Relaxed structures: amorphous Zr49Hf27La24 oxide

A learned potential made each cell by melting and quenching, and DFT then relaxed it at 0 K.

A cell of the glass, with its volume free (Hf9La8O64Zr17), relaxed in r2SCAN+rVV10:
98
Lattice="10.9254 0 0 0 10.9254 0 0 0 10.9254" pbc="T T T"
Zr 1.832 3.146 0.278
La 7.477 8.179 0.424
O 6.382 1.616 0.721
O 8.351 4.363 0.652
O 9.009 1.608 0.832
O 0.217 9.127 0.763
La 4.413 5.84 1.067
O 0.066 3.9 1.266
O 10.096 6.344 1.423
O 6.555 6.165 1.548
O 6.401 9.962 1.514
Hf 4.551 1.671 1.56
O 1.863 7.005 1.587
O 8.97 9.903 1.585
O 2.473 4.546 1.764
Zr 7.722 0.56 2.03
O 3.71 10.84 2.077
O 2.462 2.091 2.172
O 4.846 3.507 2.442
Zr 8.162 5.391 2.444
O 4.224 7.895 2.417
Hf 0.743 5.508 2.472
Hf 10.246 8.521 2.53
O 8.391 7.495 2.748
O 7.847 3.185 2.875
Hf 5.056 9.59 2.892
O 1.312 9.212 3.144
La 10.102 2.639 3.263
O 0.162 0.588 3.364
O 5.878 1.115 3.381
Zr 2.111 0.22 3.525
Zr 2.986 3.626 3.633
Zr 2.583 7.799 3.775
O 8.485 0.639 3.941
O 9.7 5.094 3.937
O 0.597 6.924 4.021
Hf 6.256 3.461 4.063
O 1.052 4.122 4.14
O 3.112 5.781 4.117
O 6.947 5.294 4.207
O 9.573 9.099 4.304
O 3.636 9.731 4.416
O 6.311 9.527 4.527
O 2.779 1.819 4.674
O 4.484 3.893 5.034
La 7.755 7.546 5.005
O 5.306 7.284 5.117
Zr 6.843 0.512 5.229
Zr 10.141 10.746 5.269
Hf 10.824 5.68 5.63
O 1.303 10.626 5.58
O 10.376 1.925 5.689
O 6.97 2.501 5.703
O 2.776 7.901 5.897
Zr 4.258 5.744 5.952
Zr 4.678 8.982 6.107
O 8.422 0.232 6.537
La 1.653 2.199 6.605
O 9.16 6.261 6.613
O 10.343 9.291 6.812
O 5.858 10.575 6.84
O 0.346 4.303 7.005
Zr 1.466 9.195 7.107
La 8.826 2.695 7.184
O 0.725 6.943 7.195
O 2.981 4.703 7.31
O 5.524 4.672 7.273
O 4.95 7.424 7.545
O 7.782 8.313 7.455
O 3.45 9.686 7.81
O 3.616 1.86 8.047
O 1.302 0.383 8.145
Zr 9.805 7.848 8.24
Zr 7.422 10.217 8.271
La 6.92 5.979 8.486
Hf 1.544 5.437 8.551
Zr 4.364 3.601 8.67
O 0.613 8.933 9.02
O 8.08 1.268 9.05
O 8.752 4.01 9.1
Hf 4.393 8.36 9.249
Zr 2.841 0.44 9.393
O 2.817 6.995 9.376
O 8.872 9.384 9.493
O 5.99 9.627 9.529
O 0.571 3.968 9.668
O 8.725 6.682 9.747
O 6.01 3.845 9.81
O 0.283 6.534 9.804
O 3.031 4.44 9.964
O 5.563 7.026 10.212
O 3.039 9.49 10.413
Zr 7.641 2.753 10.504
Hf 9.926 5.066 10.524
La 10.291 10.916 10.52
O 1.355 1.251 10.613
O 3.785 2.005 10.658
Zr 1.521 8.03 10.699

A cell of the glass, with its volume free (Hf9La10O67Zr17), relaxed in r2SCAN+rVV10:
103
Lattice="11.1792 0 0 0 11.1792 0 0 0 11.1792" pbc="T T T"
O 9.883 0.797 0.001
O 1.569 2.008 0.051
Hf 4.291 7.865 0.158
Hf 8.92 4.968 0.29
O 5.4 6.136 0.469
O 4.149 3.767 0.639
O 5.985 8.815 0.568
O 7.209 3.511 0.923
La 0.779 6.577 0.979
O 10.98 9.506 0.973
O 4.53 0.024 1.182
Zr 6.499 10.69 1.165
O 10.494 4.365 1.486
O 2.864 7.572 1.535
O 7.908 1.144 1.629
Zr 9.727 10.94 1.881
O 2.127 0.177 2.005
O 8.465 6.049 2.039
O 8.093 9.672 1.994
La 1.131 2.6 2.3
La 4.28 5.326 2.454
O 2.009 4.865 2.7
O 4.647 2.478 2.895
Zr 6.756 2.486 2.866
O 10.475 1.44 2.954
Zr 3.94 0.483 3.126
O 6.138 0.387 3.17
O 5.26 7.464 3.174
La 1.179 9.128 3.181
Zr 9.83 5.1 3.28
O 0.072 6.606 3.361
La 7.606 7.814 3.387
O 8.503 3.424 3.67
O 6.055 4.458 3.701
O 10.286 10 3.652
O 3.303 9.876 4.076
O 2.576 1.823 4.264
O 0.03 3.848 4.347
Zr 1.537 5.433 4.58
Hf 4.402 8.327 4.681
O 8.595 0.636 4.798
O 2.512 7.361 4.849
Hf 9.89 2.217 4.856
O 6.175 9.444 4.899
O 6.402 2.4 4.988
Zr 4.262 2.844 4.984
O 8.824 5.758 4.955
O 3.417 4.73 5.113
O 4.565 0.646 5.205
Zr 7.26 4.476 5.326
Hf 6.635 0.333 5.435
O 8.868 8.3 5.484
O 6.365 6.542 5.641
O 0.726 9.531 5.56
Zr 9.95 10.332 5.718
O 11.074 0.979 5.915
O 0.285 6.151 6.051
La 2.387 0.277 6.303
O 8.767 3.148 6.324
O 7.974 10.249 6.621
Hf 9.57 6.73 6.659
Zr 1.417 7.925 6.72
O 4.72 8.189 6.725
Zr 6.89 8.388 6.652
O 3.871 2.609 6.935
O 6.521 4.222 7.228
O 6.567 0.981 7.389
La 4.502 5.727 7.407
O 2.459 9.392 7.554
O 2.374 6.429 7.709
O 7.983 7.247 7.847
O 10.853 7.892 7.812
O 4.156 0.068 7.946
O 9.531 5.093 7.888
O 10.171 10.6 8.047
Hf 8.194 3.621 8.273
Zr 5.051 1.883 8.385
Zr 4.257 9.319 8.501
O 6.419 9.375 8.468
Zr 8.128 10.811 8.598
O 1.371 3.322 8.732
O 8.748 1.598 8.779
La 0.49 5.57 8.895
O 4.429 4.101 9.18
La 11.104 1.542 9.253
O 4.729 7.393 9.388
O 6.642 2.755 9.615
Zr 10.993 9.287 9.915
O 8.909 9.369 9.933
O 1.17 10.82 9.906
O 3.827 1.539 10.04
O 7.441 5.247 9.955
La 7.436 7.641 10.096
O 1.002 7.763 10.137
O 9.415 3.448 10.193
Zr 2.728 3.411 10.267
O 3.581 9.581 10.424
O 7.044 0.207 10.479
Hf 5.744 4.32 10.74
O 9.851 6.477 10.705
O 1.761 5.059 10.827
Hf 8.162 1.884 10.905
Zr 2.738 0.195 11.161
